Relaxed structures from a DFT study of one Ga atom on free-standing monolayer 1H-MoS2 with O in place of one S of the upper face

They can include metastable forms and reference structures, such as a clean host or a free molecule. Learned potentials proposed many of the starting structures, and made any amorphous part.

A slab (GaMo27OS53, net moment 1 μB), relaxed in r2SCAN+rVV10:
82
Lattice="14.2758 8.2421 0 -14.2758 8.2421 0 0 0 17" pbc="T T F"
S -0.001 0.011 6.177
S -4.766 2.762 6.325
S -1.603 2.752 6.29
S 1.601 2.752 6.29
S 4.764 2.762 6.325
S -9.513 5.503 6.317
S -6.346 5.505 6.331
S -3.176 5.5 6.327
S -0.001 5.507 6.315
S 3.174 5.5 6.328
S 6.344 5.505 6.332
S 9.511 5.504 6.318
S -1.59 8.247 6.333
S 1.588 8.247 6.333
S -11.097 8.265 6.291
S -7.931 8.256 6.331
S -4.759 8.251 6.336
S 4.757 8.251 6.336
S 7.929 8.256 6.331
S 11.095 8.265 6.292
S -6.343 10.998 6.334
S -3.165 10.995 6.332
S -0.001 10.988 6.325
S 3.163 10.995 6.332
S 6.342 10.998 6.333
S -1.588 13.732 6.297
S 1.586 13.732 6.297
Mo -1.554 0.903 7.799
Mo 1.551 0.903 7.799
Mo -0.001 3.652 7.846
Mo -0.001 14.707 7.788
Mo -6.347 3.674 7.885
Mo -3.168 3.661 7.873
Mo 3.166 3.661 7.873
Mo 6.345 3.673 7.886
Mo -11.11 6.438 7.851
Mo -7.937 6.42 7.881
Mo -4.758 6.416 7.888
Mo -1.587 6.409 7.88
Mo 1.585 6.409 7.88
Mo 4.756 6.416 7.888
Mo 7.934 6.42 7.881
Mo 11.108 6.438 7.851
Mo -9.531 9.172 7.876
Mo -6.347 9.168 7.889
Mo -3.172 9.166 7.89
Mo -0.001 9.161 7.887
Mo 3.17 9.166 7.89
Mo 6.345 9.168 7.889
Mo 9.529 9.173 7.876
Mo -4.752 11.919 7.882
Mo -1.571 11.914 7.877
Mo 1.57 11.914 7.877
Mo 4.75 11.919 7.881
O 0 0.005 8.912
S -1.56 2.7 9.396
S 1.558 2.7 9.397
S -4.753 2.757 9.433
S 4.75 2.756 9.433
S -9.537 5.519 9.423
S -6.351 5.505 9.44
S -3.166 5.487 9.435
S -0.001 5.474 9.42
S 3.164 5.487 9.435
S 6.349 5.505 9.44
S 9.534 5.519 9.423
S -1.587 8.239 9.44
S 1.585 8.239 9.44
S -11.162 8.258 9.405
S -7.945 8.254 9.435
S -4.76 8.25 9.443
S 4.758 8.251 9.443
S 7.942 8.254 9.435
S 11.159 8.259 9.405
S -6.341 11.003 9.439
S -3.161 11.007 9.436
S -0.001 10.997 9.439
S 3.16 11.007 9.436
S 6.339 11.003 9.439
S -1.565 13.8 9.405
S 1.563 13.799 9.404
Ga 0.004 15.798 10.823

A slab (GaMo27OS53, net moment 1 μB), relaxed in r2SCAN+rVV10:
82
Lattice="14.2758 8.2421 0 -14.2758 8.2421 0 0 0 17" pbc="T T F"
S 0.019 0.011 5.924
S -1.578 2.743 6.072
S -4.755 2.751 6.11
S 1.614 2.754 6.064
S 4.783 2.762 6.098
S -9.502 5.501 6.089
S -6.331 5.501 6.109
S -3.161 5.491 6.109
S 0.013 5.506 6.089
S 3.188 5.502 6.102
S 6.359 5.512 6.116
S 9.528 5.502 6.127
S -4.745 8.244 6.118
S -1.575 8.244 6.113
S -11.084 8.264 6.064
S -7.917 8.253 6.102
S 1.598 8.252 6.108
S 4.766 8.254 6.117
S 7.94 8.256 6.116
S 11.118 8.26 6.103
S -6.323 10.994 6.116
S -3.156 10.991 6.116
S 0.004 10.992 6.11
S 3.174 11.002 6.109
S 6.352 10.999 6.113
S -1.564 13.741 6.103
S 1.586 13.747 6.072
Mo -1.481 0.892 7.583
Mo 1.546 0.893 7.572
Mo 0.018 3.655 7.622
Mo 3.184 3.659 7.645
Mo -11.102 6.43 7.622
Mo -9.516 9.171 7.645
Mo 0.031 14.756 7.584
Mo -3.15 3.649 7.655
Mo -6.336 3.674 7.666
Mo 6.36 3.673 7.665
Mo -7.925 6.421 7.655
Mo -4.745 6.408 7.666
Mo -1.57 6.404 7.658
Mo 1.597 6.411 7.655
Mo 4.764 6.417 7.667
Mo 7.934 6.438 7.673
Mo 11.131 6.427 7.656
Mo -6.337 9.16 7.668
Mo -3.158 9.158 7.674
Mo 0.013 9.161 7.666
Mo 3.177 9.171 7.666
Mo 6.352 9.172 7.674
Mo 9.524 9.169 7.666
Mo -4.734 11.896 7.673
Mo -1.573 11.906 7.666
Mo 1.584 11.931 7.655
Mo 4.761 11.923 7.658
O 0.034 0.02 8.655
S -1.527 2.7 9.177
S 1.577 2.696 9.169
S 4.76 2.749 9.206
S -4.743 2.758 9.216
S -9.529 5.521 9.199
S -6.34 5.505 9.217
S -3.15 5.48 9.213
S 0.016 5.472 9.199
S 3.174 5.483 9.211
S 6.348 5.506 9.221
S 9.521 5.498 9.217
S -4.75 8.238 9.223
S -1.568 8.232 9.219
S 1.597 8.241 9.217
S -11.153 8.261 9.169
S -7.94 8.25 9.211
S 4.758 8.253 9.222
S 7.941 8.264 9.231
S 11.191 8.292 9.19
S -6.335 10.988 9.221
S -3.149 10.989 9.232
S 0.016 10.998 9.216
S 3.17 11.016 9.213
S 6.345 11.012 9.219
S -1.5 13.789 9.189
S 1.574 13.812 9.177
Ga 11.169 6.449 11.076

A slab (GaMo27OS53, net moment 1 μB), relaxed in r2SCAN+rVV10:
82
Lattice="14.2758 8.2421 0 -14.2758 8.2421 0 0 0 17" pbc="T T F"
S -0.011 0.016 6.177
S -4.776 2.768 6.326
S -1.61 2.764 6.292
S 1.59 2.772 6.298
S 4.759 2.771 6.327
S -9.523 5.508 6.318
S -6.354 5.515 6.335
S -3.186 5.511 6.332
S -0.011 5.517 6.318
S 3.171 5.507 6.333
S 6.338 5.517 6.334
S 9.506 5.511 6.316
S -11.099 8.267 6.297
S -7.941 8.268 6.333
S -4.768 8.26 6.338
S -1.596 8.258 6.333
S 1.579 8.258 6.335
S 4.749 8.259 6.338
S 7.923 8.263 6.329
S 11.09 8.276 6.29
S -6.349 11.007 6.334
S -3.177 11.006 6.329
S -0.01 10.998 6.326
S 3.16 11.004 6.332
S 6.335 11.007 6.333
S -1.583 13.742 6.29
S 1.569 13.742 6.292
Mo -1.559 0.915 7.799
Mo 1.538 0.911 7.789
Mo 11.113 6.439 7.846
Mo -0.008 14.71 7.8
Mo -6.356 3.681 7.887
Mo -3.18 3.667 7.877
Mo -0.022 3.666 7.852
Mo 3.171 3.667 7.878
Mo 6.341 3.684 7.889
Mo -7.948 6.432 7.883
Mo -4.768 6.426 7.89
Mo -1.594 6.423 7.882
Mo 1.577 6.419 7.883
Mo 4.751 6.427 7.891
Mo 7.931 6.433 7.881
Mo -9.534 9.189 7.878
Mo -6.354 9.177 7.891
Mo -3.179 9.178 7.889
Mo -0.009 9.174 7.887
Mo 3.162 9.176 7.89
Mo 6.339 9.176 7.89
Mo 9.52 9.176 7.874
Mo -4.759 11.928 7.881
Mo -1.588 11.933 7.874
Mo 1.566 11.931 7.877
Mo 4.747 11.927 7.882
Mo 3.145 14.667 7.852
O -0.006 0.019 8.912
S -1.573 2.711 9.406
S 1.542 2.719 9.406
S -4.764 2.758 9.434
S 4.751 2.765 9.44
S -9.549 5.521 9.424
S -6.36 5.514 9.44
S -3.177 5.5 9.436
S -0.013 5.488 9.424
S 3.162 5.497 9.437
S 6.347 5.519 9.441
S 9.534 5.527 9.421
S -11.169 8.252 9.405
S -7.953 8.266 9.437
S -4.767 8.26 9.444
S -1.593 8.254 9.441
S 1.576 8.253 9.44
S 4.75 8.26 9.444
S 7.94 8.262 9.437
S 11.158 8.265 9.397
S -6.343 11.013 9.441
S -3.171 11.021 9.436
S -0.013 11.013 9.434
S 3.155 11.017 9.436
S 6.332 11.011 9.441
S -1.56 13.806 9.397
S 1.542 13.801 9.406
Ga 0.587 0.354 10.823

A slab (GaMo27OS53, net moment 1 μB), relaxed in r2SCAN+rVV10:
82
Lattice="14.2758 8.2421 0 -14.2758 8.2421 0 0 0 17" pbc="T T F"
Ga -0.001 14.526 5.945
S -0.002 0.043 7.704
S -4.773 2.759 7.929
S -1.609 2.755 7.887
S 1.606 2.755 7.887
S 4.77 2.759 7.929
S -9.502 5.495 7.919
S -6.344 5.497 7.943
S -3.178 5.494 7.937
S -0.002 5.499 7.922
S 3.176 5.494 7.937
S 6.341 5.497 7.943
S 9.499 5.495 7.92
S -7.923 8.247 7.937
S -4.762 8.239 7.948
S -1.594 8.23 7.94
S 1.591 8.23 7.94
S 4.759 8.238 7.947
S 7.92 8.247 7.937
S -11.084 8.268 7.878
S 11.081 8.268 7.878
S -6.344 10.988 7.944
S -3.177 10.975 7.931
S -0.001 10.956 7.913
S 3.174 10.975 7.931
S 6.342 10.988 7.943
S -1.605 13.713 7.887
S 1.602 13.714 7.887
Mo -0.002 3.64 9.445
Mo -11.107 6.44 9.439
Mo 11.104 6.44 9.439
Mo -12.735 9.129 9.379
Mo 12.732 9.129 9.379
Mo -0.002 14.736 9.371
Mo -6.349 3.665 9.496
Mo -3.17 3.652 9.476
Mo 3.168 3.652 9.476
Mo 6.346 3.665 9.496
Mo -7.936 6.414 9.489
Mo -4.758 6.406 9.501
Mo -1.588 6.397 9.489
Mo 1.585 6.397 9.489
Mo 4.756 6.406 9.501
Mo 7.933 6.414 9.489
Mo -0.001 9.147 9.486
Mo -9.529 9.165 9.473
Mo -6.347 9.159 9.5
Mo -3.174 9.155 9.496
Mo 3.171 9.155 9.496
Mo 6.344 9.159 9.499
Mo 9.526 9.165 9.473
Mo -4.75 11.911 9.486
Mo -1.571 11.891 9.464
Mo 1.568 11.891 9.464
Mo 4.748 11.912 9.486
O -0.002 0.006 10.42
S -4.75 2.743 11.038
S -1.559 2.673 10.99
S 1.556 2.674 10.99
S 4.746 2.743 11.038
S -9.55 5.518 11.024
S -3.165 5.472 11.046
S -0.001 5.456 11.028
S 3.162 5.472 11.046
S 9.547 5.518 11.024
S -7.952 8.247 11.043
S -1.585 8.23 11.046
S 1.582 8.23 11.046
S 7.949 8.247 11.043
S -11.18 8.253 10.99
S 11.177 8.253 10.99
S -6.337 10.997 11.048
S -3.155 11.003 11.038
S -0.001 10.996 11.031
S 3.152 11.003 11.038
S 6.334 10.997 11.048
S -1.541 13.797 10.965
S 1.538 13.797 10.965
S -6.354 5.496 11.052
S 6.351 5.496 11.052
S -4.759 8.242 11.055
S 4.756 8.242 11.055

A slab (GaMo27OS53, net moment 1 μB), relaxed in r2SCAN+rVV10:
82
Lattice="14.2758 8.2421 0 -14.2758 8.2421 0 0 0 17" pbc="T T F"
Ga -0.032 2.035 5.917
S 0.001 16.47 7.738
S -1.615 2.747 7.925
S 1.613 2.743 7.917
S -0.001 5.511 7.941
S -11.093 8.249 7.912
S 11.092 8.248 7.92
S -1.582 13.715 7.92
S 1.578 13.714 7.92
S -6.354 5.503 7.971
S -3.19 5.507 7.959
S 3.185 5.507 7.962
S 6.351 5.5 7.973
S 9.514 5.492 7.953
S -7.932 8.247 7.967
S -4.764 8.25 7.977
S -1.593 8.245 7.97
S 1.59 8.243 7.969
S 4.762 8.246 7.977
S 7.93 8.248 7.969
S -9.497 10.999 7.958
S -6.341 10.992 7.973
S -3.172 10.987 7.968
S 0.001 10.976 7.958
S 3.171 10.985 7.965
S 6.337 10.988 7.972
S 9.492 11 7.955
S 4.762 13.732 7.951
Mo -12.744 9.113 9.407
Mo 12.749 9.108 9.414
Mo -0.002 14.705 9.419
Mo -6.353 3.667 9.522
Mo -3.193 3.666 9.5
Mo 0.006 3.656 9.469
Mo 3.18 3.662 9.502
Mo 6.349 3.666 9.524
Mo -7.945 6.417 9.519
Mo -4.765 6.414 9.525
Mo -1.594 6.403 9.512
Mo 1.587 6.404 9.512
Mo 4.761 6.411 9.526
Mo 7.943 6.415 9.521
Mo -9.537 9.161 9.503
Mo -6.352 9.163 9.529
Mo -3.173 9.162 9.528
Mo 0 9.155 9.521
Mo 3.17 9.161 9.528
Mo 6.349 9.16 9.529
Mo 9.531 9.17 9.505
Mo -4.752 11.913 9.521
Mo -1.575 11.913 9.506
Mo 1.577 11.911 9.504
Mo 4.748 11.91 9.519
Mo -3.153 14.659 9.478
Mo 3.154 14.662 9.474
O 0.006 16.475 10.461
S -1.563 2.683 11.003
S 1.556 2.676 11.008
S -0.001 5.462 11.049
S -11.186 8.249 11.02
S 11.181 8.251 11.021
S -1.541 13.794 11.026
S 1.539 13.792 11.021
S -4.751 2.749 11.067
S 4.747 2.745 11.065
S -9.551 5.513 11.058
S -6.359 5.501 11.077
S -3.173 5.479 11.07
S 3.166 5.479 11.07
S 6.354 5.499 11.079
S 9.551 5.513 11.061
S -7.959 8.248 11.072
S -4.762 8.246 11.083
S -1.587 8.234 11.074
S 1.583 8.232 11.076
S 4.761 8.244 11.083
S 7.955 8.25 11.073
S -6.341 10.998 11.081
S -3.158 11.006 11.075
S 0.002 10.999 11.067
S 3.157 11.005 11.074
S 6.336 10.996 11.079

A slab (GaMo27OS53, net moment 1 μB), relaxed in r2SCAN+rVV10:
82
Lattice="14.2758 8.2421 0 -14.2758 8.2421 0 0 0 17" pbc="T T F"
Ga 1.675 0.97 5.945
S 14.218 8.209 7.703
S -1.64 2.741 7.877
S 1.577 2.762 7.887
S 4.766 2.752 7.913
S -6.366 5.485 7.944
S -3.203 5.488 7.936
S -0.03 5.497 7.919
S 3.162 5.493 7.932
S 6.331 5.494 7.94
S 9.492 5.481 7.921
S -11.095 8.227 7.887
S -7.938 8.235 7.932
S -4.776 8.23 7.948
S -1.61 8.231 7.943
S 1.567 8.229 7.943
S 4.74 8.233 7.947
S 7.907 8.234 7.936
S 11.065 8.245 7.886
S -6.352 10.978 7.94
S -3.191 10.973 7.936
S -0.025 10.96 7.928
S 3.152 10.967 7.937
S 6.323 10.975 7.943
S 9.479 10.983 7.929
S -1.603 13.703 7.885
S 1.553 13.694 7.878
S 4.745 13.71 7.92
Mo 1.492 0.862 9.371
Mo -0.046 3.635 9.438
Mo 11.102 6.41 9.444
Mo 12.715 9.122 9.378
Mo 3.124 14.627 9.439
Mo -0.018 14.693 9.378
Mo -3.195 3.639 9.472
Mo 3.172 3.644 9.465
Mo 6.333 3.657 9.487
Mo -7.963 6.404 9.486
Mo -4.781 6.398 9.5
Mo -1.609 6.394 9.489
Mo 1.564 6.387 9.486
Mo 4.74 6.4 9.496
Mo 7.921 6.405 9.489
Mo -6.364 9.147 9.497
Mo -3.19 9.149 9.501
Mo -0.022 9.142 9.495
Mo 3.15 9.145 9.499
Mo 6.328 9.147 9.501
Mo 9.507 9.149 9.475
Mo -9.534 9.167 9.466
Mo -4.768 11.9 9.489
Mo -1.599 11.902 9.475
Mo 1.554 11.898 9.473
Mo 4.732 11.895 9.489
Mo 7.906 11.895 9.496
O 14.249 8.227 10.419
S -1.579 2.665 10.99
S 1.536 2.665 10.965
S 4.731 2.732 11.032
S -0.026 5.444 11.024
S -6.377 5.487 11.048
S -3.188 5.463 11.043
S 3.148 5.46 11.038
S 6.335 5.487 11.046
S 9.53 5.502 11.027
S -11.201 8.24 10.966
S -7.974 8.24 11.039
S 1.563 8.218 11.048
S 7.934 8.234 11.045
S 11.161 8.242 10.989
S -6.357 10.986 11.046
S -3.179 10.997 11.045
S -0.023 10.989 11.038
S 3.137 10.992 11.043
S 9.505 10.97 11.038
S 4.702 13.74 11.025
S -1.558 13.787 10.989
S 1.517 13.784 10.99
S -4.78 8.231 11.055
S -1.605 8.223 11.051
S 4.738 8.229 11.055
S 6.318 10.984 11.052

A slab (GaMo27OS53, net moment 1 μB), relaxed in r2SCAN+rVV10:
82
Lattice="14.2758 8.2421 0 -14.2758 8.2421 0 0 0 17" pbc="T T F"
Ga 0.004 1.985 5.916
S -0.002 16.465 7.741
S -1.612 2.743 7.92
S 1.609 2.743 7.922
S -0.001 5.505 7.942
S -11.092 8.246 7.918
S 11.089 8.246 7.917
S -1.581 13.71 7.916
S 1.578 13.71 7.916
S -6.35 5.499 7.972
S -3.188 5.501 7.964
S 3.186 5.501 7.964
S 6.348 5.5 7.972
S -7.931 8.245 7.966
S -4.763 8.244 7.977
S -1.591 8.241 7.971
S 1.588 8.242 7.971
S 4.761 8.244 7.977
S 7.929 8.245 7.966
S -9.495 10.994 7.956
S -6.339 10.988 7.973
S -3.174 10.983 7.966
S -0.002 10.972 7.958
S 3.172 10.983 7.967
S 6.337 10.988 7.973
S 9.493 10.994 7.956
S -4.764 13.729 7.953
S 4.762 13.73 7.953
Mo -12.746 9.111 9.414
Mo 12.743 9.112 9.413
Mo -0.001 14.697 9.414
Mo -0.002 3.649 9.468
Mo -3.189 3.655 9.504
Mo 3.188 3.656 9.504
Mo 6.349 3.664 9.523
Mo -7.942 6.415 9.519
Mo -4.763 6.41 9.527
Mo -1.587 6.4 9.513
Mo 1.585 6.4 9.513
Mo 4.761 6.411 9.527
Mo 7.94 6.415 9.519
Mo -9.53 9.162 9.504
Mo -6.351 9.158 9.529
Mo -3.173 9.158 9.528
Mo -0.001 9.153 9.523
Mo 3.171 9.158 9.528
Mo 6.349 9.158 9.529
Mo 9.528 9.161 9.503
Mo -4.752 11.909 9.52
Mo -1.579 11.911 9.505
Mo 1.576 11.911 9.505
Mo 4.75 11.909 9.52
Mo 7.925 11.906 9.523
Mo -3.151 14.653 9.476
Mo 3.148 14.653 9.476
O -0.002 16.47 10.455
S -1.56 2.679 11.01
S 1.558 2.68 11.009
S -11.181 8.248 11.018
S 11.179 8.248 11.018
S -1.539 13.792 11.023
S 1.536 13.792 11.024
S -6.356 5.498 11.078
S -3.171 5.476 11.07
S -0.001 5.455 11.051
S 3.169 5.476 11.07
S 6.353 5.498 11.078
S -7.957 8.247 11.074
S -4.762 8.241 11.084
S -1.585 8.231 11.076
S 1.583 8.231 11.076
S 4.759 8.241 11.084
S 7.954 8.246 11.074
S -9.525 10.982 11.067
S -6.339 10.995 11.08
S -3.16 11.004 11.074
S -0.002 10.997 11.067
S 3.158 11.004 11.074
S 6.337 10.996 11.08
S 9.523 10.982 11.067
S -4.727 13.752 11.058
S 4.724 13.752 11.058

A slab (GaMo27OS53, net moment 1 μB), relaxed in r2SCAN+rVV10:
82
Lattice="14.2758 8.2421 0 -14.2758 8.2421 0 0 0 17" pbc="T T F"
S 0.053 0.283 6.778
S 1.6 3.091 6.838
S -1.929 13.515 6.886
S 4.726 2.74 7.007
S -1.612 2.824 6.971
S -6.307 5.43 7.038
S 9.374 5.419 7.016
S -3.194 5.492 7.022
S 6.295 5.482 7.033
S -0.039 5.634 6.982
S 3.182 5.605 7.009
S -11.205 8.203 7.003
S -7.984 8.197 7.028
S -4.837 8.179 7.033
S 7.955 8.205 7.044
S 11.158 8.194 7.027
S -1.647 8.251 7.027
S 1.579 8.286 7.03
S 4.775 8.259 7.043
S -6.43 10.932 7.029
S -3.321 10.86 7.012
S -0.047 10.946 7.027
S 6.402 10.913 7.041
S 9.534 10.94 7.031
S 3.194 10.964 7.041
S 4.95 13.592 6.957
S 1.781 13.664 6.971
Mo 1.523 1.405 8.415
Mo 1.244 15.502 8.449
Mo -1.483 0.995 8.485
Mo -0.011 3.812 8.511
Mo 3.163 3.769 8.544
Ga -0.488 13.919 8.528
Mo 6.281 3.639 8.584
Mo -3.171 3.66 8.573
Mo -7.886 6.347 8.594
Mo -4.77 6.365 8.599
Mo -1.624 6.439 8.578
Mo 4.748 6.442 8.596
Mo 7.875 6.37 8.597
Mo 1.568 6.47 8.573
Mo -9.579 9.147 8.553
Mo -6.419 9.105 8.593
Mo -3.272 9.087 8.595
Mo -0.042 9.147 8.587
Mo 6.381 9.118 8.609
Mo 9.567 9.114 8.586
Mo 3.181 9.161 8.601
Mo -1.753 11.718 8.576
Mo -4.862 11.831 8.59
Mo 1.57 11.84 8.578
Mo 4.839 11.836 8.601
Mo 7.967 11.845 8.603
Mo 3.476 14.428 8.561
Mo -3.334 14.552 8.565
O 0.112 0.375 9.54
S -11.3 8.215 10.002
S 4.684 2.725 10.114
S -1.537 2.766 10.084
S 1.548 2.963 10.14
S -3.171 5.472 10.148
S -0.03 5.57 10.126
S 3.156 5.557 10.138
S -8.02 8.213 10.133
S -1.638 8.237 10.148
S 11.249 8.195 10.069
S 1.567 8.265 10.146
S 9.567 10.935 10.148
S -0.05 10.957 10.135
S 1.696 13.742 10.11
S -6.311 5.436 10.164
S 6.292 5.468 10.155
S -4.839 8.182 10.162
S 4.766 8.249 10.166
S 7.978 8.202 10.156
S -6.437 10.936 10.151
S -3.307 10.875 10.166
S 6.401 10.92 10.174
S 3.173 10.981 10.151
S -1.881 13.551 10.222
S 4.912 13.617 10.222
S -4.873 13.669 10.155

A slab (GaMo27OS53, net moment 1 μB), relaxed in r2SCAN+rVV10:
82
Lattice="14.2758 8.2421 0 -14.2758 8.2421 0 0 0 17" pbc="T T F"
S 13.942 8.068 6.74
S 10.901 8.182 6.936
S -1.639 2.737 6.991
S 1.642 2.962 7.005
S -6.263 5.414 7.041
S 9.406 5.433 7.008
S -9.442 5.45 7.046
S -3.148 5.465 7.043
S -0.007 5.536 7.042
S 3.152 5.742 6.979
S -10.843 8.143 7.019
S -7.686 8.094 6.977
S -1.575 8.246 7.044
S 7.838 8.208 7.027
S 1.554 8.337 7.043
S -3.222 10.944 7.033
S 9.493 10.946 7.026
S -0.027 11.016 7.03
S 3.147 11.036 7.048
S 6.341 10.981 7.044
S -1.725 13.629 6.951
S 1.559 13.786 7.024
S 6.275 5.462 7.054
S -4.684 8.191 7.051
S 4.729 8.314 7.051
S -9.616 10.913 7.121
S -6.389 10.946 7.055
Ga 0.721 0.8 8.476
Mo 10.996 6.363 8.528
Mo 12.47 9.056 8.463
Mo -0.207 14.606 8.469
Mo -3.184 3.611 8.58
Mo -0.062 3.687 8.573
Mo 3.128 4.077 8.612
Mo -7.803 6.325 8.613
Mo -4.707 6.356 8.613
Mo -1.58 6.415 8.603
Mo 7.86 6.38 8.59
Mo 1.566 6.531 8.609
Mo 4.735 6.498 8.615
Mo -9.129 8.891 8.617
Mo -6.249 9.097 8.617
Mo -3.149 9.135 8.608
Mo 9.43 9.102 8.572
Mo -0.024 9.209 8.605
Mo 3.139 9.225 8.613
Mo 6.317 9.171 8.608
Mo -11.37 9.867 8.609
Mo -7.966 11.876 8.613
Mo -4.806 11.867 8.591
Mo -1.65 11.886 8.576
Mo 4.768 11.895 8.607
Mo 7.95 11.853 8.604
Mo 1.542 11.96 8.586
Mo 3.247 14.594 8.59
O 13.89 8.034 9.604
S -1.605 2.632 10.09
S -0.013 5.505 10.147
S 9.459 5.465 10.13
S 11.009 8.175 10.109
S -9.616 10.918 10.111
S 9.52 10.922 10.146
S -0.037 11.048 10.15
S -1.686 13.727 10.103
S 1.488 13.862 10.077
S 1.607 2.937 10.173
S -6.261 5.404 10.182
S -3.135 5.434 10.158
S 6.298 5.472 10.161
S 3.146 5.737 10.249
S -10.875 8.134 10.184
S -4.675 8.192 10.179
S -1.572 8.244 10.17
S 7.876 8.207 10.157
S 1.546 8.339 10.178
S 4.735 8.318 10.177
S -6.37 10.963 10.162
S -3.205 10.976 10.155
S 6.346 10.981 10.172
S 3.129 11.057 10.16
S 4.813 13.697 10.161
S -7.689 8.092 10.26

A slab (GaMo27OS53, net moment 1 μB), relaxed in r2SCAN+rVV10:
82
Lattice="14.2758 8.2421 0 -14.2758 8.2421 0 0 0 17" pbc="T T F"
S -11.096 7.623 6.236
S 9.501 5.489 7.349
S -9.673 10.897 7.333
S 3.164 10.959 7.343
S -1.607 13.736 7.33
S 1.458 13.657 7.27
S 4.858 13.655 7.279
S -4.754 2.756 7.39
S 1.554 2.948 7.414
S -6.323 5.501 7.387
S -3.178 5.494 7.432
S 3.159 5.525 7.425
S 6.317 5.475 7.376
S -4.764 8.239 7.413
S -1.607 8.236 7.411
S 1.562 8.228 7.404
S 4.749 8.237 7.376
S 7.929 8.24 7.359
S -14.091 8.312 7.385
S -7.932 8.279 7.43
S 11.121 8.267 7.354
S -6.364 10.966 7.397
S -3.194 10.979 7.373
S -0.04 10.957 7.361
S 6.366 10.966 7.351
S -1.6 2.751 7.452
S -0.041 5.507 7.457
Mo -11.596 9.154 7.731
Mo 3.159 14.571 8.672
Mo 6.319 3.65 8.937
Mo -7.94 6.411 8.911
Mo 7.923 6.408 8.909
Mo 11.095 6.419 8.895
Mo 9.512 9.148 8.925
Mo 12.67 9.127 8.947
Mo 3.163 9.161 8.931
Mo 6.345 9.155 8.921
Mo -4.77 11.912 8.924
Mo -1.61 11.916 8.913
Mo 1.561 11.898 8.881
Mo 4.766 11.886 8.884
Mo 7.92 11.896 8.931
Mo -0.033 14.657 8.864
Mo -3.2 3.656 8.986
Mo 3.189 3.738 9.008
Mo -4.766 6.412 8.973
Mo -1.612 6.435 8.998
Mo 1.569 6.428 8.991
Mo 4.757 6.427 8.951
Mo -6.329 9.153 8.985
Mo -3.183 9.169 8.96
Mo -0.019 9.165 8.952
Mo -0.086 3.724 9.06
Mo -9.381 9.239 9.065
Ga 0.944 1.197 9.678
S -11.28 8.265 9.996
O -0.198 16.328 10.155
S 1.591 13.792 10.353
S 4.671 13.761 10.373
S -6.382 5.48 10.49
S -3.203 5.494 10.546
S 6.361 5.49 10.482
S 9.517 5.508 10.463
S 3.191 5.57 10.549
S -4.746 8.244 10.535
S 7.926 8.231 10.474
S 11.091 8.216 10.488
S -1.601 8.283 10.531
S 1.581 8.282 10.516
S 4.762 8.266 10.491
S -6.35 11.016 10.497
S -3.182 11.022 10.49
S -0.009 11.025 10.472
S 3.161 11.017 10.454
S 6.322 10.99 10.474
S 9.475 10.966 10.503
S -1.588 13.764 10.452
S -1.656 2.695 10.56
S 4.787 2.802 10.572
S -0.042 5.567 10.582
S -7.885 8.176 10.587
S 1.589 3.004 10.764

A slab (GaMo27OS53, net moment 1 μB), relaxed in r2SCAN+rVV10:
82
Lattice="14.2758 8.2421 0 -14.2758 8.2421 0 0 0 17" pbc="T T F"
S -2.071 13.517 6.659
S 2.064 13.518 6.659
S -0.003 10.909 7.042
Ga -0.004 14.003 7.01
S -3.265 10.903 7.125
S 3.258 10.903 7.125
S -4.757 2.757 7.224
S -1.599 2.784 7.196
S 1.592 2.784 7.196
S 4.75 2.757 7.224
S -9.434 5.5 7.18
S -6.337 5.491 7.221
S -3.189 5.496 7.21
S -0.003 5.501 7.192
S 3.183 5.496 7.21
S 6.331 5.491 7.221
S 9.427 5.5 7.18
S -4.801 8.219 7.201
S -1.616 8.207 7.154
S 1.609 8.207 7.154
S 4.794 8.219 7.201
S -11.127 8.3 7.201
S -7.946 8.251 7.216
S 7.94 8.251 7.216
S 11.121 8.3 7.201
S -6.385 10.98 7.201
S 6.379 10.98 7.201
S -0.003 16.453 7.271
Mo -1.612 11.868 8.556
Mo 1.605 11.868 8.556
Mo -1.592 6.416 8.747
Mo 1.585 6.416 8.747
Mo -3.192 9.139 8.722
Mo -0.003 9.144 8.666
Mo 3.185 9.139 8.722
Mo -4.778 11.898 8.723
Mo 4.771 11.898 8.723
Mo -3.185 14.643 8.667
Mo 3.179 14.643 8.667
Mo -1.557 0.997 8.757
Mo 1.551 0.997 8.757
Mo -6.342 3.664 8.78
Mo -3.172 3.682 8.777
Mo -0.003 3.687 8.759
Mo 3.166 3.682 8.777
Mo 6.336 3.664 8.78
Mo -7.922 6.416 8.771
Mo -4.765 6.412 8.776
Mo 4.759 6.412 8.776
Mo 7.915 6.416 8.771
Mo -9.536 9.165 8.772
Mo -6.361 9.159 8.77
Mo 6.355 9.159 8.77
Mo 9.53 9.165 8.772
Mo -0.004 14.976 9.26
O -0.003 0.325 9.961
S -0.003 11.026 10.131
S -3.129 11.005 10.22
S 3.122 11.005 10.219
S -1.653 13.674 10.241
S 1.646 13.674 10.241
S -4.752 2.748 10.334
S 4.745 2.749 10.334
S -1.583 2.781 10.341
S 1.576 2.781 10.341
S -6.35 5.497 10.338
S -3.167 5.515 10.328
S -0.003 5.518 10.311
S 3.16 5.515 10.328
S 6.343 5.498 10.338
S -11.16 8.22 10.279
S -7.951 8.248 10.332
S 7.944 8.248 10.332
S 11.154 8.22 10.279
S -4.757 8.255 10.318
S -1.571 8.269 10.271
S 1.565 8.269 10.271
S 4.75 8.255 10.318
S -6.333 10.997 10.319
S 6.326 10.997 10.319
S -4.733 13.743 10.274
S 4.726 13.743 10.275
